Relaxed surfaces of PaOs3B (P-6m2)

Miller indices refer to the conventional cell with roughly a = 5.4 Å, c = 3.0 Å. A slab's termination, or an adsorbate's site, needn't be the most stable one. Unless it was free, the lattice is the bulk crystal's, which may come from another functional.

A (10-11) slab (6 B, 18 Os and 6 Pa atoms), relaxed in r2SCAN+rVV10 with the first 10 atoms held:
30
Lattice="5.3468 0 0 2.6734 5.5305 0 0 0 29.3915" pbc="T T F"
Os 1.282 0.516 12.831
Os 4.064 0.516 12.831
Pa 5.347 3.307 12.814
B 2.673 2.015 13.658
Os 2.673 4.186 14.046
Pa 5.347 4.961 15.346
Os 1.282 2.169 15.363
Os 4.064 2.169 15.363
B 2.673 3.669 16.19
Os 5.347 0.31 16.578
Pa 2.673 5.093 7.729
Os 4.081 2.909 8
Os 6.612 2.909 8
B 5.347 4.591 8.478
Os 2.673 1.06 8.989
Pa 5.347 1.557 10.325
Os 3.99 4.445 10.289
Os 6.704 4.445 10.289
B 2.673 0.416 11.129
Os 2.673 2.581 11.546
Os 4.061 3.77 17.91
Os 6.633 3.77 17.91
Pa 2.673 1.131 18.026
B 2.673 5.321 18.624
Os 5.347 1.923 19.17
Os 4.078 5.233 20.285
Os 6.616 5.233 20.285
Pa 2.673 2.91 20.878
B 5.347 0.999 21.234
Os 5.347 3.118 21.31

A (11-22) slab (8 B, 24 Os and 8 Pa atoms), relaxed in r2SCAN+rVV10 with the first 18 atoms held:
40
Lattice="6.1427 0 0 0 9.2609 0 0 0 25.9755" pbc="T T F"
Pa 2.978 0 11.014
B 2.978 6.174 11.014
Os 6.049 9.198 11.014
Os 4.933 6.977 11.645
Os 4.838 2.347 11.698
B 0.651 1.543 12.33
Pa 0.651 4.63 12.33
Os 3.722 4.568 12.33
Os 2.606 2.347 12.961
Os 2.511 6.977 13.014
Pa 4.466 0 13.646
B 4.466 6.174 13.646
Os 1.395 9.198 13.646
Os 0.184 2.347 14.331
Os 0.279 6.977 14.277
B 2.139 1.543 14.962
Pa 2.139 4.63 14.962
Os 5.211 4.568 14.962
Os 5.642 6.707 8.25
Pa 1.076 8.823 8.325
B 1.485 6 8.441
Os 4.665 0.034 8.587
Os 3.237 7.203 9.069
Pa 5.19 4.427 9.222
Os 3.624 2.285 9.292
B 5.627 1.641 9.666
Os 2.333 4.574 9.71
Os 1.276 2.377 10.373
Os 0.96 6.804 10.505
Os 4.157 2.174 15.47
Os 3.841 7.008 15.602
B 5.632 6.271 16.31
Os 2.784 9.204 16.265
Os 1.493 6.915 16.684
Pa 6.069 9.058 16.754
Os 1.88 2.573 16.906
Os 0.452 4.665 17.389
B 3.632 1.369 17.534
Os 5.618 2.077 17.726
Pa 4.041 4.192 17.65

A (10-12) slab (8 B, 24 Os and 8 Pa atoms), relaxed in r2SCAN+rVV10 with the first 15 atoms held:
40
Lattice="5.3468 0 0 0 9.7421 0 0 0 26.7496" pbc="T T F"
Pa 0 1.877 11.334
Os 0 6.808 11.314
B 2.673 0.41 11.813
Os 1.391 4.518 12.062
Os 3.956 4.518 12.062
Os 2.673 2.406 12.752
Pa 2.673 7.218 12.771
B 0 5.751 13.25
Os 1.282 0.116 13.499
Os 4.064 0.116 13.499
Pa 0 2.816 14.208
Os 0 7.747 14.189
B 2.673 1.349 14.687
Os 1.391 5.457 14.937
Os 3.956 5.457 14.937
Os 1.361 8.221 8.096
Os 3.985 8.221 8.096
Pa 0 0.704 8.288
Os 0 6.107 8.822
B 2.673 9.643 8.975
Os 1.262 3.578 9.099
Os 4.085 3.578 9.099
Pa 2.673 6.009 9.572
Os 2.673 1.707 9.942
B 0 4.704 10.468
Os 1.308 8.973 10.638
Os 4.039 8.973 10.638
Pa 2.673 8.156 15.564
Os 2.673 3.368 15.707
B 0 6.689 16.079
Os 1.274 1.029 16.373
Os 4.073 1.029 16.373
Os 0 8.668 17.031
Pa 0 3.818 17.518
B 2.673 2.004 17.632
Os 1.395 6.357 17.74
Os 3.952 6.357 17.74
Os 2.673 4.074 18.06
Pa 2.673 8.902 18.428
B 0 7.546 18.766
